Relaxed structures: Fm-3m LiBr(100) on Fm-3m MgSe(100)

1 cell of LiBr(100) on 1 of MgSe(100), with [01-1] along [011]; the film is strained by +0.2% and +0.2% in the plane and +0.1% along its normal. The learned potential PET-MAD placed the film on the substrate, for up to three pairs of terminations. DFT then relaxed up to 6 Å on each side of the interface, with the rest of the substrate held and the rest of the film rigid, and the same atoms of each slab alone.

The interface (7 Br, 7 Li, 7 Mg and 7 Se atoms), relaxed in r2SCAN+rVV10:
28
Lattice="3.8544 0 0 0 3.8544 0 0 0 50.4" pbc="T T F"
Se 1.933 1.92 7.462
Mg 0.005 3.851 7.675
Mg 1.928 1.928 10.199
Se 3.853 3.852 10.306
Mg 0 0 12.993
Se 1.927 1.927 12.993
Se 0 0 15.719
Mg 1.927 1.927 15.719
Mg 0 0 18.444
Se 1.927 1.927 18.444
Se 0.006 0 21.158
Mg 1.933 1.927 21.198
Mg 0.007 0.001 23.85
Se 1.934 1.929 23.917
Li 1.927 1.934 26.574
Br 3.853 0.006 26.657
Li 3.853 0.003 29.399
Br 1.924 1.931 29.353
Br 0.003 0.004 32.078
Li 1.93 1.931 32.078
Li 0.003 0.004 34.802
Br 1.93 1.931 34.802
Br 0.003 0.004 37.526
Li 1.93 1.931 37.526
Br 1.931 1.928 40.206
Li 0.015 0.011 40.29
Li 1.932 1.933 42.767
Br 0.004 0 43

The strained slab of Fm-3m LiBr(100) alone (7 Br and 7 Li atoms), relaxed in r2SCAN+rVV10:
14
Lattice="3.8544 0 0 0 3.8544 0 0 0 30.24" pbc="T T F"
Br 0.008 3.85 6.92
Li 1.932 1.944 7.161
Li 3.847 0.011 9.621
Br 1.927 1.931 9.718
Br 0.004 0.011 12.398
Li 1.931 1.938 12.398
Li 0.004 0.011 15.122
Br 1.931 1.938 15.122
Br 0.004 0.011 17.846
Li 1.931 1.938 17.846
Br 1.933 1.935 20.526
Li 0.016 0.018 20.61
Li 1.933 1.94 23.087
Br 0.005 0.007 23.32
